Relaxed structures: P63/mmc Cd(0001) on Ia-3 Y2O3(110)

20 cells of Cd(0001) on 2 of Y2O3(110), with [10-10] along [001]; the film is strained by +2.5% and +0.4% in the plane and −3.5% along its normal. The learned potential PET-MAD placed the film on the substrate, for up to three pairs of terminations. DFT then relaxed up to 6 Å on each side of the interface, with the rest of the substrate held and the rest of the film rigid, and the same atoms of each slab alone.

The interface (Cd100O120Y80), relaxed in r2SCAN+rVV10:
300
Lattice="6.1113 8.6428 0 -12.2227 8.6428 0 0 0 44.8" pbc="T T F"
O -7.068 9.467 7.144
O 2.099 9.467 7.144
O -5.24 5.138 7.232
Y 1.737 5.123 7.191
O -3.744 8.007 7.158
O 5.423 8.007 7.158
O -8.296 13.781 7.232
Y -1.319 13.765 7.191
O -0.431 5.522 7.354
Y -1.753 7.263 7.406
Y -7.842 11.571 7.392
Y 1.325 11.571 7.392
O -3.487 14.165 7.354
Y -4.809 15.906 7.406
O 2.05 3.072 7.478
O -2.675 3.271 7.54
O -1.006 11.714 7.478
O -5.731 11.913 7.54
Y -4.915 9.826 7.565
Y 4.252 9.826 7.565
Y -4.772 6.605 8.77
Y 4.395 6.605 8.77
O -9.924 8.548 8.77
O -0.757 8.548 8.77
O -7.128 6.404 8.901
O 2.039 6.404 8.901
Y -1.496 4.283 9.021
Y -4.552 12.926 9.021
O -0.489 2.272 9.055
Y -7.665 8.625 9.088
Y 1.502 8.625 9.088
O -3.545 10.914 9.055
O -2.563 6.33 9.176
O -5.618 14.972 9.176
O -5.429 8.737 9.423
O 3.738 8.737 9.423
Y -10.536 10.656 9.373
Y -1.369 10.656 9.373
O -8.204 10.816 9.416
O 0.963 10.816 9.416
O -2.573 3.25 10.834
O -5.1 5.609 10.813
Y -1.328 7.403 10.787
O -5.628 11.893 10.834
O -8.156 14.252 10.813
Y -4.384 16.046 10.787
O -0.473 5.261 10.918
O -3.529 13.904 10.918
Y -1.347 1.367 10.997
Y -7.439 5.679 11.017
Y 1.728 5.679 11.017
Y -4.403 10.01 10.997
O 2.052 3.471 11.084
O -1.004 12.114 11.084
Y -4.769 3.394 11.238
O -8.332 7.836 11.159
O 0.835 7.836 11.159
O -11.372 9.431 11.172
O -2.205 9.431 11.172
Y -7.825 12.037 11.238
O -5.25 8.638 12.547
O 3.917 8.638 12.547
Y -1.726 4.462 12.623
O -2.329 6.713 12.628
Y -4.782 13.105 12.623
O -5.385 15.356 12.628
O -8.44 10.482 12.785
O 0.727 10.482 12.785
Y 1.528 2.161 12.866
O -0.727 2.482 12.948
Y -4.583 6.482 12.866
Y 4.583 6.482 12.866
Y -1.528 10.803 12.866
O -3.782 11.125 12.948
O -6.838 6.251 13.104
O 2.329 6.251 13.104
Y -7.441 8.502 13.109
Y 1.726 8.502 13.109
O -3.917 4.326 13.185
O -6.973 12.969 13.185
Y -1.329 0.94 14.494
Y -4.385 9.583 14.494
O 2.194 3.515 14.574
O -0.862 5.123 14.582
O -0.862 12.158 14.574
O -3.917 13.766 14.582
Y -1.726 7.282 14.738
O -11.228 9.496 14.655
O -2.061 9.496 14.655
Y -7.838 11.603 14.738
Y 1.329 11.603 14.738
Y -4.782 15.924 14.738
O -8.694 7.704 14.82
O 0.473 7.704 14.82
O -4.05 7.377 14.893
O 5.117 7.377 14.893
O -6.584 9.722 14.901
O 2.583 9.722 14.901
Y -7.838 5.542 14.981
Y 1.329 5.542 14.981
O -3.782 4.231 16.289
O -6.838 12.874 16.289
O -0.994 2.119 16.371
Y 1.329 2.301 16.365
O -4.05 10.761 16.371
Y -1.726 10.944 16.365
O -6.584 6.624 16.527
O 2.583 6.624 16.527
Y -1.528 4.321 16.609
Y -7.639 8.643 16.609
Y 1.528 8.643 16.609
Y -4.583 12.964 16.609
O -8.694 10.661 16.69
O 0.473 10.661 16.69
O -2.061 6.524 16.847
O -5.117 15.167 16.847
O 0.727 4.412 16.928
Y -4.385 6.342 16.852
O -2.329 13.055 16.928
Y -7.441 14.984 16.852
Y -4.385 3.101 18.237
Y -7.441 11.743 18.237
O -8.694 7.563 18.316
O 0.473 7.563 18.316
O -11.228 9.908 18.324
O -2.061 9.908 18.324
O -6.584 9.582 18.397
O 2.583 9.582 18.397
Y -1.329 1.361 18.48
Y -7.441 5.683 18.48
Y 1.726 5.683 18.48
Y -4.385 10.004 18.48
O -2.194 3.52 18.635
O -5.25 5.128 18.644
O -4.05 7.79 18.562
O 5.117 7.79 18.562
O -5.25 12.163 18.635
O -8.306 13.77 18.644
Y -10.893 7.703 18.723
Y -1.726 7.703 18.723
O 0.843 4.333 20.029
O -2.202 12.969 20.034
Y -7.843 8.787 20.098
Y 1.311 8.788 20.115
O -8.449 11.04 20.089
O 0.724 11.035 20.115
Y 1.524 2.167 20.328
O -2.33 6.157 20.294
Y 4.588 6.49 20.342
O -5.373 14.808 20.282
Y -4.577 6.481 20.353
O -6.837 6.814 20.425
O 2.335 6.814 20.421
Y -1.523 10.792 20.351
O -0.726 1.923 20.577
Y -1.327 4.182 20.576
O -3.787 10.577 20.578
Y -4.368 12.829 20.574
O -0.883 8.628 20.676
O -10.033 8.65 20.686
Y -7.426 5.283 21.99
Y 1.745 5.302 21.986
O -6.969 9.482 22.035
O -5.144 5.198 22.137
O -3.93 7.819 22.109
O 5.258 7.809 22.081
O 2.193 9.445 22.07
O -8.171 13.849 22.121
Y -7.814 11.658 22.176
O 2.073 3.089 22.324
O -2.545 3.37 22.33
Y -1.741 7.261 22.329
Y 1.333 11.626 22.251
O -5.6 12.061 22.347
Y -4.784 15.925 22.273
O -0.467 5.373 22.427
O -1.002 11.712 22.361
O -3.527 14.036 22.41
Y 4.395 9.842 22.478
Y -4.755 9.878 22.483
O -0.718 8.629 23.679
O -7.129 6.543 23.793
O 2.102 6.504 23.799
Y -4.828 6.675 23.828
Y 4.383 6.668 23.834
O -9.942 8.629 23.779
O -0.412 2.279 23.937
O -3.478 10.987 23.945
Y -1.477 4.285 23.993
Y -7.636 8.699 24.004
Y -4.518 12.977 24.015
O -2.748 6.037 24.101
Y 1.526 8.685 24.058
O -5.68 14.848 24.145
Y -1.268 10.609 24.225
Y -10.463 10.683 24.184
O 0.931 10.836 24.241
O -8.205 10.896 24.187
O 3.787 8.716 24.343
O -5.444 8.77 24.32
Cd 1.909 5.325 25.886
Cd -4.57 16.079 25.886
Cd -1.056 1.05 26.016
Cd -4.638 10.07 25.982
Cd -7.983 6.033 26.07
Cd -8.033 11.724 26.291
Cd -2.894 5.791 26.662
Cd -3.231 2.708 27.004
Cd -5.649 4.404 26.966
Cd -0.156 7.001 27.065
Cd -0.403 3.955 27.169
Cd -5.404 7.409 27.231
Cd -2.509 8.694 27.188
Cd 0.192 10.047 27.231
Cd -2.44 11.942 27.163
Cd -7.704 14.455 27.179
Cd 2.651 8.172 27.251
Cd -7.957 8.9 27.301
Cd -10.523 10.462 27.343
Cd -5.443 12.487 27.277
Cd -6.161 16.747 28.473
Cd -3.665 14.96 28.851
Cd -6.782 10.668 29.644
Cd -9.181 12.333 29.619
Cd -2.223 4.059 29.699
Cd 0.581 5.356 29.704
Cd -4.656 5.792 29.733
Cd -1.924 7.043 29.717
Cd -4.382 8.879 29.701
Cd 3.676 9.652 29.701
Cd 1.16 11.45 29.715
Cd -1.317 13.23 29.712
Cd 0.2 2.293 29.786
Cd 3.324 6.66 29.803
Cd -7.14 7.53 29.796
Cd 0.832 8.378 29.793
Cd -1.631 10.152 29.758
Cd -4.043 11.924 29.795
Cd -6.314 13.882 29.785
Cd -9.618 9.179 29.857
Cd -0.805 0.898 32.321
Cd -3.249 2.626 32.321
Cd -0.499 3.923 32.321
Cd -5.694 4.355 32.321
Cd 2.251 5.219 32.321
Cd -2.944 5.651 32.321
Cd -8.138 6.083 32.321
Cd -0.194 6.948 32.321
Cd -5.388 7.38 32.321
Cd -10.583 7.812 32.321
Cd 2.557 8.244 32.321
Cd -2.638 8.676 32.321
Cd -7.833 9.108 32.321
Cd 0.112 9.973 32.321
Cd -5.082 10.405 32.321
Cd -10.277 10.837 32.321
Cd -2.332 11.701 32.321
Cd -7.527 12.133 32.321
Cd -4.777 13.43 32.321
Cd -7.221 15.158 32.321
Cd 0.225 2.354 34.955
Cd -2.219 4.082 34.955
Cd 0.531 5.379 34.955
Cd -4.664 5.811 34.955
Cd 3.281 6.675 34.955
Cd -1.914 7.107 34.955
Cd -7.108 7.539 34.955
Cd 0.836 8.404 34.955
Cd -4.358 8.836 34.955
Cd -9.553 9.268 34.955
Cd 3.587 9.7 34.955
Cd -1.608 10.132 34.955
Cd -6.803 10.564 34.955
Cd 1.142 11.428 34.955
Cd -4.053 11.861 34.955
Cd -9.247 12.293 34.955
Cd -1.302 13.157 34.955
Cd -6.497 13.589 34.955
Cd -3.747 14.886 34.955
Cd -6.192 16.614 34.955
Cd -0.806 0.901 37.694
Cd -3.251 2.63 37.694
Cd -0.501 3.926 37.694
Cd -5.695 4.358 37.694
Cd 2.249 5.223 37.694
Cd -2.945 5.655 37.694
Cd -8.14 6.087 37.694
Cd -0.195 6.951 37.694
Cd -5.39 7.383 37.694
Cd -10.584 7.816 37.694
Cd 2.555 8.248 37.694
Cd -2.64 8.68 37.694
Cd -7.834 9.112 37.694
Cd 0.11 9.976 37.694
Cd -5.084 10.408 37.694
Cd -10.279 10.841 37.694
Cd -2.334 11.705 37.694
Cd -7.529 12.137 37.694
Cd -4.779 13.433 37.694
Cd -7.223 15.162 37.694

The strained slab of P63/mmc Cd(0001) alone (Cd100), relaxed in r2SCAN+rVV10:
100
Lattice="6.1113 8.6428 0 -12.2227 8.6428 0 0 0 24" pbc="T T F"
Cd -0.857 0.849 6.639
Cd -3.3 2.581 6.631
Cd -0.553 3.877 6.626
Cd -5.745 4.31 6.624
Cd 2.197 5.173 6.638
Cd -2.995 5.607 6.623
Cd -8.191 6.037 6.632
Cd -0.245 6.902 6.633
Cd -5.44 7.334 6.637
Cd -10.636 7.765 6.628
Cd 2.503 8.199 6.625
Cd -2.69 8.633 6.626
Cd -7.886 9.063 6.627
Cd 0.061 9.928 6.634
Cd -5.136 10.36 6.633
Cd -10.333 10.79 6.636
Cd -2.384 11.655 6.62
Cd -7.582 12.087 6.626
Cd -4.83 13.382 6.643
Cd -7.276 15.11 6.626
Cd 0.175 2.313 9.377
Cd -2.27 4.043 9.374
Cd 0.48 5.338 9.375
Cd -4.713 5.771 9.373
Cd 3.231 6.636 9.373
Cd -1.963 7.069 9.373
Cd -7.157 7.499 9.374
Cd 0.786 8.365 9.378
Cd -4.406 8.796 9.375
Cd -9.603 9.227 9.374
Cd 3.534 9.66 9.374
Cd -1.658 10.095 9.372
Cd -6.852 10.524 9.374
Cd 1.092 11.391 9.372
Cd -4.101 11.821 9.375
Cd -9.297 12.252 9.375
Cd -1.353 13.117 9.377
Cd -6.549 13.548 9.379
Cd -3.797 14.847 9.374
Cd -6.243 16.573 9.376
Cd -0.859 0.853 12.006
Cd -3.303 2.582 12.006
Cd -0.553 3.878 12.006
Cd -5.748 4.31 12.006
Cd 2.197 5.175 12.006
Cd -2.997 5.607 12.006
Cd -8.192 6.039 12.006
Cd -0.247 6.903 12.006
Cd -5.442 7.335 12.006
Cd -10.637 7.767 12.006
Cd 2.503 8.2 12.006
Cd -2.692 8.632 12.006
Cd -7.886 9.064 12.006
Cd 0.058 9.928 12.006
Cd -5.136 10.36 12.006
Cd -10.331 10.792 12.006
Cd -2.386 11.657 12.006
Cd -7.581 12.089 12.006
Cd -4.831 13.385 12.006
Cd -7.275 15.114 12.006
Cd 0.171 2.309 14.64
Cd -2.273 4.037 14.64
Cd 0.477 5.334 14.64
Cd -4.718 5.766 14.64
Cd 3.227 6.63 14.64
Cd -1.968 7.062 14.64
Cd -7.162 7.495 14.64
Cd 0.782 8.359 14.64
Cd -4.412 8.791 14.64
Cd -9.607 9.223 14.64
Cd 3.533 9.655 14.64
Cd -1.662 10.087 14.64
Cd -6.857 10.52 14.64
Cd 1.088 11.384 14.64
Cd -4.106 11.816 14.64
Cd -9.301 12.248 14.64
Cd -1.356 13.112 14.64
Cd -6.551 13.544 14.64
Cd -3.801 14.841 14.64
Cd -6.245 16.57 14.64
Cd -0.86 0.857 17.38
Cd -3.305 2.585 17.38
Cd -0.555 3.882 17.38
Cd -5.749 4.314 17.38
Cd 2.195 5.178 17.38
Cd -2.999 5.61 17.38
Cd -8.194 6.042 17.38
Cd -0.249 6.907 17.38
Cd -5.444 7.339 17.38
Cd -10.638 7.771 17.38
Cd 2.501 8.203 17.38
Cd -2.694 8.635 17.38
Cd -7.888 9.067 17.38
Cd 0.057 9.931 17.38
Cd -5.138 10.364 17.38
Cd -10.333 10.796 17.38
Cd -2.388 11.66 17.38
Cd -7.583 12.092 17.38
Cd -4.832 13.389 17.38
Cd -7.277 15.117 17.38

The interface (Cd100O120Y80), relaxed in r2SCAN+rVV10:
300
Lattice="6.1113 8.6428 0 -12.2227 8.6428 0 0 0 44.8" pbc="T T F"
O 0.858 4.26 7.069
O -8.394 10.981 7.132
O 0.773 10.981 7.132
O -2.197 12.902 7.069
O -2.515 5.924 7.288
O -6.718 6.985 7.33
O 2.449 6.985 7.33
Y -7.908 8.86 7.258
Y 1.259 8.86 7.258
O -5.571 14.566 7.288
Y 1.542 2.227 7.437
Y -1.514 10.87 7.437
Y -4.557 6.529 7.464
Y 4.61 6.529 7.464
O -0.659 1.963 7.64
Y -1.24 4.171 7.612
O -3.715 10.606 7.64
Y -4.295 12.814 7.612
O -9.955 8.663 7.676
O -0.788 8.663 7.676
Y -7.443 5.346 8.779
Y 1.724 5.346 8.779
O -3.915 7.834 9.013
O 5.252 7.834 9.013
O -5.128 5.229 9.055
Y -1.715 7.266 9.088
O -6.97 9.462 9.078
O 2.197 9.462 9.078
O -8.183 13.872 9.055
Y -4.771 15.909 9.088
Y -7.813 11.641 9.168
Y 1.353 11.641 9.168
O -2.564 3.384 9.31
O -0.466 5.402 9.312
O -5.62 12.027 9.31
O -3.521 14.044 9.312
Y -1.69 1.26 9.416
O 2.087 3.109 9.355
Y -4.746 9.903 9.416
O -0.969 11.751 9.355
O -9.899 8.544 10.725
O -0.732 8.544 10.725
O -7.11 6.441 10.8
O 2.057 6.441 10.8
Y -4.788 6.633 10.845
Y 4.379 6.633 10.845
O -0.462 2.312 10.992
O -3.517 10.955 10.992
Y -1.515 4.332 11.064
O -2.58 6.342 11.126
Y -7.643 8.645 11.078
Y 1.524 8.645 11.078
Y -4.57 12.975 11.064
O -5.636 14.985 11.126
Y -10.487 10.668 11.295
Y -1.32 10.668 11.295
O -8.169 10.855 11.296
O 0.998 10.855 11.296
O -5.371 8.72 11.388
O 3.796 8.72 11.388
Y -10.496 7.422 12.685
Y -1.329 7.422 12.685
O -2.583 3.242 12.764
O -0.473 5.26 12.846
O -5.117 5.587 12.773
O -5.638 11.884 12.764
O -3.529 13.903 12.846
O -8.173 14.229 12.773
Y -1.329 1.361 12.928
Y -7.441 5.683 12.928
Y 1.726 5.683 12.928
Y -4.385 10.004 12.928
O 2.061 3.468 13.011
O -0.994 12.111 13.011
O -8.306 7.841 13.084
O 0.861 7.841 13.084
O -11.361 9.449 13.092
O -2.194 9.449 13.092
Y -4.782 3.381 13.171
Y -7.838 12.024 13.171
O -5.25 8.638 14.48
O 3.917 8.638 14.48
Y -1.726 4.462 14.556
O -2.329 6.713 14.561
Y -4.782 13.105 14.556
O -5.385 15.356 14.561
O -8.44 10.482 14.718
O 0.727 10.482 14.718
Y 1.528 2.161 14.799
Y -4.583 6.482 14.799
Y 4.583 6.482 14.799
Y -1.528 10.803 14.799
O -0.727 2.482 14.881
O -3.782 11.125 14.881
O -6.838 6.251 15.037
O 2.329 6.251 15.037
Y -7.441 8.502 15.043
Y 1.726 8.502 15.043
O -3.917 4.326 15.119
O -6.973 12.969 15.119
Y -1.329 0.94 16.427
Y -4.385 9.583 16.427
O 2.194 3.515 16.507
O -0.862 5.123 16.515
O -0.862 12.158 16.507
O -3.917 13.766 16.515
O -11.228 9.496 16.588
O -2.061 9.496 16.588
Y -1.726 7.282 16.671
Y -7.838 11.603 16.671
Y 1.329 11.603 16.671
Y -4.782 15.924 16.671
O -4.05 7.377 16.826
O 5.117 7.377 16.826
O -8.694 7.704 16.753
O 0.473 7.704 16.753
O -6.584 9.722 16.834
O 2.583 9.722 16.834
Y -7.838 5.542 16.914
Y 1.329 5.542 16.914
O -3.782 4.231 18.223
O -6.838 12.874 18.223
O -0.994 2.119 18.304
Y 1.329 2.301 18.299
O -4.05 10.761 18.304
Y -1.726 10.944 18.299
Y -1.528 4.321 18.542
O -6.584 6.624 18.46
O 2.583 6.624 18.46
Y -7.639 8.643 18.542
Y 1.528 8.643 18.542
Y -4.583 12.964 18.542
O -8.694 10.661 18.623
O 0.473 10.661 18.623
Y -4.385 6.342 18.785
O -2.061 6.524 18.78
Y -7.441 14.984 18.785
O -5.117 15.167 18.78
O 0.727 4.412 18.861
O -2.329 13.055 18.861
Y -4.369 3.106 20.165
O -8.709 7.559 20.246
O 0.461 7.552 20.241
O -2.067 9.863 20.229
Y -7.452 11.752 20.174
O -6.59 9.565 20.333
O 2.593 9.588 20.322
O -11.215 9.924 20.294
Y -1.321 1.387 20.423
Y -7.439 5.68 20.395
Y 1.743 5.675 20.403
Y -4.403 9.982 20.381
O -4.057 7.771 20.495
O 5.128 7.816 20.468
O -2.174 3.559 20.6
O -5.258 5.122 20.563
Y -10.912 7.716 20.636
Y -1.739 7.683 20.635
O -5.256 12.157 20.563
O -8.302 13.78 20.559
O -2.195 12.933 21.95
O 0.914 4.306 22.008
Y -7.845 8.748 22.042
Y 1.336 8.767 22.024
O -8.448 10.986 22.036
O 0.691 11.02 21.996
O -2.333 6.184 22.242
Y -1.546 10.779 22.24
O -5.383 14.826 22.205
Y -4.62 6.454 22.313
Y 4.571 6.524 22.334
O 2.333 6.813 22.334
O -6.868 6.767 22.356
Y -10.691 10.794 22.364
O -0.731 1.977 22.549
O -3.793 10.531 22.484
Y -4.405 12.82 22.525
Y -1.314 4.218 22.616
O -0.872 8.639 22.647
O -10.027 8.62 22.682
Y 1.815 5.232 23.837
O -8.168 13.69 23.817
Y -1.365 13.812 23.841
O -5.216 5.072 23.944
O 5.34 7.951 23.926
O 2.27 9.515 23.852
O -3.901 7.816 23.966
O -6.934 9.405 23.957
Y -1.749 7.305 24.067
Y 1.283 11.536 24.072
Y -7.829 11.594 24.088
Y -4.82 15.902 24.07
O -2.626 3.38 24.184
O -0.358 5.633 24.246
Y -4.858 9.774 24.234
O -1.02 11.619 24.221
O -5.58 11.911 24.157
O -3.524 14.122 24.215
O 2.141 3.071 24.327
Y 4.295 9.846 24.275
Cd -4.922 6.344 25.882
Cd -4.403 12.681 26.011
Cd -7.307 8.179 26.146
Cd -1.874 10.984 26.256
Cd -2.74 4.165 26.435
Cd -0.136 5.507 26.645
Cd 2.259 3.615 26.738
Cd -7.194 13.743 26.914
Cd 5.291 8.07 27.009
Cd 0 8.689 27.004
Cd -10.061 9.302 27.014
Cd 2.502 6.79 27.097
Cd -0.414 2.427 27.206
Cd -1.514 14.005 27.226
Cd -2.607 7.219 27.33
Cd 2.824 9.818 27.296
Cd -7.324 10.813 27.348
Cd -4.402 9.846 27.361
Cd 0.674 11.876 27.369
Cd -4.415 15.111 27.396
Cd 1.33 2.386 29.707
Cd -1.189 4.13 29.66
Cd 4.343 6.662 29.718
Cd -6.101 7.471 29.708
Cd -0.621 10.118 29.72
Cd -3.049 11.794 29.743
Cd -1.456 1.064 29.839
Cd 1.564 5.363 29.778
Cd -3.677 5.748 29.793
Cd -0.843 7.08 29.772
Cd -11.256 8.018 29.838
Cd 1.849 8.392 29.784
Cd -3.334 8.743 29.836
Cd -8.491 9.219 29.768
Cd -8.213 12.334 29.817
Cd -5.464 13.523 29.805
Cd -2.724 14.849 29.818
Cd -3.878 2.803 29.887
Cd -5.775 10.529 29.879
Cd -0.293 13.13 29.862
Cd -0.46 2.489 32.413
Cd 2.29 3.785 32.413
Cd -2.905 4.217 32.413
Cd -0.155 5.514 32.413
Cd -5.349 5.946 32.413
Cd 2.595 6.81 32.413
Cd -2.599 7.242 32.413
Cd -7.794 7.675 32.413
Cd 5.346 8.107 32.413
Cd 0.151 8.539 32.413
Cd -5.044 8.971 32.413
Cd -10.238 9.403 32.413
Cd 2.901 9.835 32.413
Cd -2.294 10.267 32.413
Cd -7.488 10.699 32.413
Cd 0.457 11.564 32.413
Cd -4.738 11.996 32.413
Cd -1.988 13.292 32.413
Cd -7.183 13.724 32.413
Cd -4.433 15.021 32.413
Cd 1.261 2.329 35.048
Cd -1.184 4.058 35.048
Cd 1.566 5.354 35.048
Cd -3.628 5.786 35.048
Cd 4.316 6.65 35.048
Cd -0.878 7.082 35.048
Cd -6.073 7.515 35.048
Cd 1.872 8.379 35.048
Cd -3.323 8.811 35.048
Cd -8.518 9.243 35.048
Cd 4.622 9.675 35.048
Cd -0.573 10.107 35.048
Cd -5.767 10.54 35.048
Cd 2.177 11.404 35.048
Cd -3.017 11.836 35.048
Cd -8.212 12.268 35.048
Cd -0.267 13.132 35.048
Cd -5.462 13.565 35.048
Cd -2.712 14.861 35.048
Cd -5.156 16.59 35.048
Cd -0.464 2.489 37.787
Cd 2.286 3.786 37.787
Cd -2.909 4.218 37.787
Cd -0.158 5.514 37.787
Cd -5.353 5.946 37.787
Cd 2.592 6.811 37.787
Cd -2.603 7.243 37.787
Cd -7.798 7.675 37.787
Cd 5.342 8.107 37.787
Cd 0.147 8.539 37.787
Cd -5.048 8.971 37.787
Cd -10.242 9.403 37.787
Cd 2.897 9.836 37.787
Cd -2.297 10.268 37.787
Cd -7.492 10.7 37.787
Cd 0.453 11.564 37.787
Cd -4.742 11.996 37.787
Cd -1.992 13.293 37.787
Cd -7.186 13.725 37.787
Cd -4.436 15.021 37.787
